Relaxed point defects in SrGa2SeS3 (Fddd)

Each is one defect in a periodic cell, named by the atoms that it adds and removes. Nearby atoms may have rearranged, and its site needn't be the most stable one. Unless it was free, the lattice is the bulk crystal's, which may come from another functional.

Ga in place of one Se atom (Ga17S24Se7Sr8, charge +5), loosely relaxed in r2SCAN:
56
Lattice="0 -10.4032 -6.1901 0 10.4032 -6.1901 10.6439 0 -6.1901" pbc="T T T"
Ga 9.368 -0.044 -16.254
S 10.492 -1.898 -15.498
S 7.175 -0.034 -15.504
S 10.516 1.719 -15.531
Ga 5.331 1.272 -14.459
Ga 10.617 -6.248 -14.359
Sr 8.005 -2.682 -13.782
S 5.421 -2.054 -12.487
Se 7.218 5.201 -12.467
S 7.08 -5.158 -12.407
S 8.963 0.052 -12.321
S 5.344 1.637 -12.26
S 10.624 -6.812 -12.206
Ga 5.329 -4.084 -11.357
Ga 5.24 -0.333 -11.137
Ga 1.3 -1.758 -11.021
Sr 7.86 -7.526 -10.87
Sr 8.005 2.647 -10.886
Sr 2.696 2.658 -10.944
Ga 5.438 5.413 -10.846
Ga 10.564 6.114 -10.337
Se 2.98 -0.442 -10.142
S 5.368 3.553 -9.489
Se 6.962 -0.014 -9.413
Se 1.896 5.197 -9.392
S 5.549 7.13 -9.391
S 5.32 -7.117 -9.271
Se 8.929 -5.069 -9.314
S 8.851 5.195 -9.263
S 1.688 -5.104 -9.213
S 5.29 -3.536 -9.176
Ga 10.197 0.358 -8.167
Ga 0.098 4.657 -7.978
Sr 2.999 7.7 -7.994
Ga 5.36 -5.388 -7.822
Sr 7.929 -2.618 -7.824
Sr 2.71 -2.529 -7.602
Ga 5.972 0.346 -7.318
Ga 5.381 4.144 -7.323
Ga 0.012 1.24 -7.107
S 5.391 -1.583 -6.365
Se 8.781 0.132 -6.268
S 3.645 5.204 -6.261
Se 3.584 -5.149 -6.2
S 0.07 -3.131 -6.166
S 1.776 0.113 -6.195
S 5.319 2.091 -6.215
S 0.08 3.395 -6.175
S 0.38 7.106 -6.178
Ga 0.083 -1.063 -5.166
Ga 0.065 -4.878 -4.78
Sr 2.739 2.678 -4.663
Ga 5.434 -1.22 -4.147
S 3.78 -0.012 -3.113
S 0.074 2.121 -3.11
S 0.09 -1.56 -2.912

Ga in place of one Se atom (Ga17S24Se7Sr8, charge -1), relaxed in r2SCAN:
56
Lattice="0 -10.4032 -6.1901 0 10.4032 -6.1901 10.6439 0 -6.1901" pbc="T T T"
S 10.471 1.719 -15.487
S 10.514 -1.978 -15.397
S 7.041 0.002 -15.449
Ga 5.29 1.093 -14.44
Sr 8.028 -2.624 -13.886
Ga 10.625 4.961 -13.839
Ga 10.592 1.184 -13.324
S 7.043 -5.25 -12.366
Se 7.133 5.162 -12.432
S 10.612 -3.189 -12.273
S 5.478 -2.036 -12.35
S 8.91 0.019 -12.285
S 10.576 -6.775 -12.24
S 5.193 1.548 -12.232
Ga 1.99 -0.781 -12.031
Ga 5.329 -4.096 -11.337
Ga 10.607 -4.93 -10.864
Ga 5.347 -0.325 -10.898
Sr 2.485 2.527 -10.857
Sr 7.914 -7.862 -10.845
Sr 8.056 2.612 -10.778
Ga 5.352 5.425 -10.812
Ga 0.098 -0.137 -10.647
Ga 10.634 6.416 -10.291
S 5.329 3.571 -9.453
S 5.48 7.176 -9.401
S 1.715 -5.153 -9.273
Se 8.82 -5.179 -9.252
Se 3.501 -0.051 -9.327
Se 7.121 0.014 -9.285
Se 1.778 5.114 -9.29
S 8.919 5.22 -9.301
S 5.253 -7.217 -9.236
S 5.278 -3.604 -9.136
Ga 0 -6.333 -8.284
Sr 2.867 7.681 -7.963
Ga 5.293 -5.474 -7.807
Sr 2.53 -2.599 -7.741
Sr 8.105 -2.503 -7.69
Ga 5.31 0.261 -7.703
Ga 5.323 4.051 -7.243
S 5.298 -1.615 -6.376
S 0.078 6.852 -6.327
Se 3.506 -5.219 -6.171
S 1.698 0.033 -6.196
Se 8.972 0.054 -6.183
S 5.248 1.975 -6.247
S 0.009 3.276 -6.154
S 3.614 5.192 -6.217
Ga 0.016 -1.103 -5.059
Sr 2.619 2.612 -4.621
Ga 5.371 -1.117 -4.179
S 3.613 -0.039 -3.145
S 0.024 2.013 -3.05
S 0.13 -1.549 -2.893
Ga 0.475 0.401 -1.398

Ga in place of one Se atom (Ga17S24Se7Sr8, charge -3), relaxed in r2SCAN:
56
Lattice="0 -10.4032 -6.1901 0 10.4032 -6.1901 10.6439 0 -6.1901" pbc="T T T"
S 7.056 0.033 -15.49
S 10.504 1.655 -15.517
S 10.503 -2.002 -15.412
Ga 5.347 1.185 -14.451
Sr 7.989 -2.603 -13.905
Ga 10.58 4.909 -13.836
Ga 10.609 1.141 -13.362
S 7.034 -5.208 -12.363
S 8.909 -0.011 -12.355
Se 7.125 5.175 -12.432
S 10.608 -3.226 -12.329
S 5.528 -2 -12.306
S 5.446 1.62 -12.267
S 10.588 -6.787 -12.244
Ga 1.969 -0.414 -12.249
Ga 4.198 -0.248 -11.568
Ga 5.304 -4.039 -11.352
Ga 10.613 -1.142 -11.3
Sr 7.947 -7.863 -10.875
Ga 10.593 -4.936 -10.878
Sr 2.547 2.527 -10.823
Sr 8.02 2.502 -10.761
Ga 5.352 5.467 -10.814
Ga 0.207 -0.23 -10.72
Ga 10.628 6.395 -10.303
S 5.327 3.616 -9.45
S 5.423 7.209 -9.393
S 5.273 -7.152 -9.289
S 1.718 -5.168 -9.278
Se 8.792 -5.195 -9.275
Se 1.743 5.148 -9.282
S 8.918 5.19 -9.302
Se 7.266 0.038 -9.229
Se 3.534 0.078 -9.182
S 5.258 -3.578 -9.138
Ga 0.007 -6.357 -8.287
Ga 5.289 -5.442 -7.813
Sr 2.564 -2.527 -7.785
Ga 5.472 0.278 -7.797
Sr 2.794 7.718 -7.832
Sr 8.087 -2.433 -7.733
Ga 5.333 4.05 -7.227
S 5.323 -1.582 -6.368
S 5.297 1.98 -6.254
S 0.039 6.78 -6.344
Se 3.504 -5.179 -6.175
S 1.696 -0.008 -6.167
S 0.008 3.215 -6.161
S 3.605 5.174 -6.201
Se 9 0.048 -6.143
Sr 2.642 2.581 -4.637
Ga 5.365 -1.084 -4.186
S 3.645 0.006 -3.096
S 0.053 1.995 -3.072
S 0.095 -1.588 -2.951
Ga 0.383 0.317 -1.464

Ga in place of one Se atom (Ga17S24Se7Sr8, charge +2, atomic moments summing to 0.5 μB), loosely relaxed in r2SCAN:
56
Lattice="0 -10.4032 -6.1901 0 10.4032 -6.1901 10.6439 0 -6.1901" pbc="T T T"
S 7.074 0.023 -15.478
Ga 10.585 -6.263 -14.388
Ga 5.351 1.151 -14.438
Sr 7.984 -2.584 -13.908
S 7.052 -5.172 -12.36
S 10.612 -3.224 -12.358
S 8.943 0.029 -12.379
Se 7.129 5.197 -12.408
S 5.399 -1.973 -12.331
S 10.609 -6.834 -12.217
S 5.343 1.635 -12.224
Ga 5.321 -4.071 -11.321
Ga 2.144 -1.611 -10.996
Ga 10.613 -4.944 -10.901
Ga 5.444 -0.23 -10.942
Sr 8.071 2.691 -10.9
Sr 7.883 -7.745 -10.813
Ga 0.003 -0.15 -10.766
Sr 2.704 2.662 -10.764
Ga 5.361 5.47 -10.775
S 0.129 -1.99 -9.366
S 0.007 1.671 -9.436
S 5.384 3.602 -9.435
S 1.699 -5.22 -9.252
Se 8.851 -5.207 -9.265
Se 3.625 -0.002 -9.323
Se 1.814 5.256 -9.335
S 8.897 5.272 -9.29
S 5.403 7.2 -9.333
S 5.28 -7.18 -9.24
S 10.636 -1.589 -9.156
Se 7.209 0.074 -9.21
S 5.265 -3.58 -9.12
Ga 9.82 0.303 -8.298
Sr 2.81 7.774 -7.859
Ga 5.304 -5.463 -7.794
Sr 7.944 -2.676 -7.726
Ga 0.044 4.96 -7.708
Sr 2.65 -2.641 -7.597
Ga 5.383 0.277 -7.586
Ga 0.035 1.151 -7.22
Ga 5.346 4.12 -7.243
S 0.06 6.838 -6.35
S 5.324 -1.597 -6.312
S 0.08 3.244 -6.262
Se 3.534 -5.212 -6.154
S 1.741 -0.001 -6.204
Se 8.863 -0.001 -6.154
S 5.287 2.03 -6.224
S 3.615 5.236 -6.215
Ga 0.008 -1.145 -5.2
Sr 2.685 2.619 -4.648
Ga 0.008 6.266 -4.168
Ga 5.343 -1.107 -4.098
S -0.001 2.075 -3.092
S 3.613 0.011 -3.043

Ga in place of one Se atom (Ga17S24Se7Sr8, charge +4, atomic moments summing to 0.6 μB), loosely relaxed in r2SCAN:
56
Lattice="0 -10.4032 -6.1901 0 10.4032 -6.1901 10.6439 0 -6.1901" pbc="T T T"
Ga 9.353 -0.1 -16.272
S 10.569 -1.939 -15.668
S 10.481 1.677 -15.571
S 7.164 -0.064 -15.512
Ga 10.638 -6.242 -14.36
Ga 5.333 1.254 -14.442
Sr 8.025 -2.684 -13.794
S 5.433 -2.028 -12.454
Se 7.198 5.184 -12.451
S 7.077 -5.153 -12.396
S 8.97 0.039 -12.34
S 5.361 1.633 -12.251
Ga 5.333 -4.065 -11.35
Ga 1.267 -1.386 -11.344
Ga 5.222 -0.314 -11.066
Sr 7.89 -7.523 -10.859
Sr 8.05 2.644 -10.882
Sr 2.701 2.652 -10.861
Ga 5.415 5.412 -10.838
Ga 10.559 6.161 -10.364
Se 3.087 -0.369 -9.962
S 5.385 3.554 -9.474
Se 7.006 -0.017 -9.402
S 5.522 7.131 -9.381
S 5.322 -7.142 -9.275
S 1.687 -5.123 -9.258
Se 8.949 -5.107 -9.278
Se 1.898 5.219 -9.343
S 5.294 -3.564 -9.16
S 8.87 5.193 -9.248
Ga 10.25 0.324 -8.121
Sr 2.966 7.723 -7.937
Ga 5.35 -5.423 -7.812
Sr 7.944 -2.65 -7.825
Sr 2.674 -2.57 -7.689
Ga 0.13 4.97 -7.747
Ga 5.943 0.329 -7.346
Ga 5.381 4.141 -7.307
Ga 0.014 1.248 -7.142
S 5.366 -1.597 -6.378
Se 8.763 0.116 -6.275
S 0.138 6.915 -6.297
Se 3.569 -5.166 -6.197
S 0.068 -3.159 -6.163
S 1.775 0.086 -6.233
S 5.331 2.078 -6.211
S 0.091 3.352 -6.196
S 3.645 5.209 -6.243
S 0.006 -6.802 -6.009
Ga 0.089 -1.079 -5.19
Ga 0.075 -4.889 -4.727
Sr 2.717 2.664 -4.682
Ga 5.409 -1.231 -4.159
S 3.771 -0.014 -3.109
S 0.1 2.095 -3.07
S 0.099 -1.576 -2.932

Ga in place of one Se atom (Ga17S24Se7Sr8, charge -2, atomic moments summing to 0.4 μB), relaxed in r2SCAN:
56
Lattice="0 -10.4032 -6.1901 0 10.4032 -6.1901 10.6439 0 -6.1901" pbc="T T T"
S 7.051 0.023 -15.489
S 10.541 1.663 -15.536
S 10.547 -1.999 -15.424
Ga 5.331 1.167 -14.455
Sr 7.993 -2.601 -13.919
Ga 10.631 4.954 -13.831
Ga 10.617 1.16 -13.375
S 7.039 -5.218 -12.354
S 8.915 -0.001 -12.368
Se 7.134 5.155 -12.424
S 10.603 -3.224 -12.331
S 5.479 -2.045 -12.326
Ga 1.949 -0.085 -12.32
S 5.377 1.574 -12.255
S 10.619 -6.799 -12.222
Ga 4.205 -0.308 -11.55
Ga 5.306 -4.083 -11.332
Ga 10.616 -1.134 -11.324
Sr 7.949 -7.867 -10.87
Ga 10.61 -4.931 -10.873
Sr 8.012 2.497 -10.764
Ga 5.359 5.468 -10.811
Ga 0.187 -0.234 -10.717
Sr 2.611 2.618 -10.722
Ga 10.641 6.374 -10.286
S 5.347 3.616 -9.441
S 5.412 7.208 -9.39
S 5.283 -7.168 -9.282
S 1.726 -5.187 -9.266
Se 8.828 -5.202 -9.253
Se 7.252 0.009 -9.261
Se 1.781 5.224 -9.274
S 8.93 5.187 -9.287
Se 3.52 0.041 -9.208
S 5.259 -3.595 -9.13
Ga 0.014 -6.363 -8.261
Ga 5.295 -5.461 -7.804
Ga 5.474 0.269 -7.814
Sr 2.826 7.776 -7.79
Sr 2.572 -2.551 -7.743
Sr 8.03 -2.47 -7.742
Ga 5.337 4.038 -7.217
S 5.307 -1.585 -6.379
S 5.293 1.961 -6.265
S 0.067 6.828 -6.315
Se 3.512 -5.187 -6.17
S 1.694 0.007 -6.168
Se 8.974 0.016 -6.151
S 0.02 3.244 -6.177
S 3.602 5.165 -6.2
Sr 2.649 2.583 -4.637
Ga 5.362 -1.092 -4.195
S 3.633 -0.008 -3.109
S 0.041 1.99 -3.075
S 0.064 -1.636 -2.97
Ga 0.231 0.246 -1.569

Ga in place of one Sr atom (Ga17S24Se8Sr7, charge +1), relaxed in r2SCAN:
56
Lattice="0 -10.4032 -6.1901 0 10.4032 -6.1901 10.6439 0 -6.1901" pbc="T T T"
Ga 10.539 -0.356 -16.983
S 10.344 1.51 -15.592
S 7.058 -0.035 -15.51
Ga 5.37 1.105 -14.395
Sr 7.969 -2.609 -13.936
S 7.058 -5.168 -12.357
Se 7.118 5.194 -12.413
S 10.359 -6.76 -12.276
S 5.358 -1.957 -12.302
S 8.975 -0.035 -12.313
Se 1.781 0.515 -12.169
S 5.417 1.633 -12.239
Ga 5.317 -4.056 -11.342
Ga 10.546 -4.892 -10.895
Ga 5.285 -0.177 -10.879
Sr 7.721 -7.81 -10.844
Ga 1.242 2.572 -10.825
Sr 7.987 2.594 -10.842
Ga 5.291 5.374 -10.802
Se 1.786 4.638 -9.515
S 0.029 -2.068 -9.398
S 5.428 3.566 -9.438
S 8.977 5.202 -9.359
S 5.355 7.155 -9.379
S 1.779 -5.233 -9.293
Se 8.842 -5.216 -9.255
Se 7.112 0.004 -9.271
Se 3.473 0.083 -9.301
S 5.283 -7.216 -9.224
S 5.282 -3.621 -9.134
Ga 0.035 -6.349 -8.363
Ga 5.271 -5.49 -7.771
Sr 7.915 -2.609 -7.753
Sr 2.69 -2.606 -7.748
Ga 5.27 0.284 -7.718
Ga 0.018 4.821 -7.717
Sr 2.91 7.807 -7.739
Ga 5.372 4.093 -7.282
Ga 0.034 1.104 -7.127
S 5.283 -1.583 -6.353
S 0.185 6.743 -6.447
S 5.28 2.01 -6.266
S 3.631 5.213 -6.257
Se 3.479 -5.278 -6.185
S 1.779 -0.004 -6.192
Se 8.833 -0.018 -6.234
S 0.053 3.182 -6.207
S 0.036 -3.173 -6.093
Ga 0.083 -1.099 -5.068
Sr 2.754 2.593 -4.651
Ga 0.083 6.259 -4.23
Ga 5.315 -1.147 -4.144
S 0.055 1.978 -3.097
S 3.626 -0.01 -3.044
S 0.18 -1.577 -2.85
Ga 0.014 0.346 -1.582

Ga in place of one Sr atom (Ga17S24Se8Sr7, charge +2, atomic moments summing to 0.6 μB), relaxed in r2SCAN:
56
Lattice="0 -10.4032 -6.1901 0 10.4032 -6.1901 10.6439 0 -6.1901" pbc="T T T"
Ga 10.534 -0.356 -16.985
S 10.32 1.505 -15.593
S 7.049 -0.039 -15.505
Ga 5.355 1.106 -14.415
Sr 7.992 -2.609 -13.935
S 7.048 -5.175 -12.359
Se 7.102 5.162 -12.411
S 10.321 -6.745 -12.28
S 5.351 -1.968 -12.318
S 8.977 -0.043 -12.306
Se 1.777 0.541 -12.161
S 5.414 1.622 -12.243
Ga 5.305 -4.062 -11.351
Ga 10.539 -4.886 -10.89
Ga 5.311 -0.206 -10.904
Sr 7.721 -7.813 -10.837
Ga 1.191 2.581 -10.838
Sr 8.021 2.585 -10.843
Ga 5.304 5.404 -10.778
Se 1.785 4.624 -9.525
S 0.073 -2.061 -9.399
S 5.44 3.576 -9.433
S 8.976 5.216 -9.37
S 5.354 7.161 -9.359
S 1.78 -5.232 -9.278
Se 7.106 0.007 -9.272
Se 3.522 0.191 -9.305
S 5.269 -7.216 -9.241
Se 8.833 -5.216 -9.249
S 5.284 -3.604 -9.143
Ga 0.026 -6.344 -8.361
Ga 5.285 -5.483 -7.815
Sr 2.708 -2.61 -7.742
Sr 7.938 -2.614 -7.747
Ga 5.298 0.272 -7.67
Ga 0.018 4.815 -7.72
Sr 2.884 7.8 -7.743
Ga 5.353 4.086 -7.258
Ga 0.027 1.108 -7.132
S 0.18 6.735 -6.452
S 5.29 -1.608 -6.348
S 3.613 5.208 -6.254
Se 3.515 -5.345 -6.179
S 1.781 -0.001 -6.215
Se 8.827 -0.016 -6.235
S 5.27 2.005 -6.245
S 0.048 3.182 -6.206
S 0.069 -3.176 -6.091
Ga 0.096 -1.1 -5.07
Sr 2.73 2.589 -4.648
Ga 0.097 6.266 -4.232
Ga 5.307 -1.147 -4.139
S 0.046 1.983 -3.093
S 3.615 -0.014 -3.048
S 0.179 -1.569 -2.851
Ga 0.01 0.35 -1.579
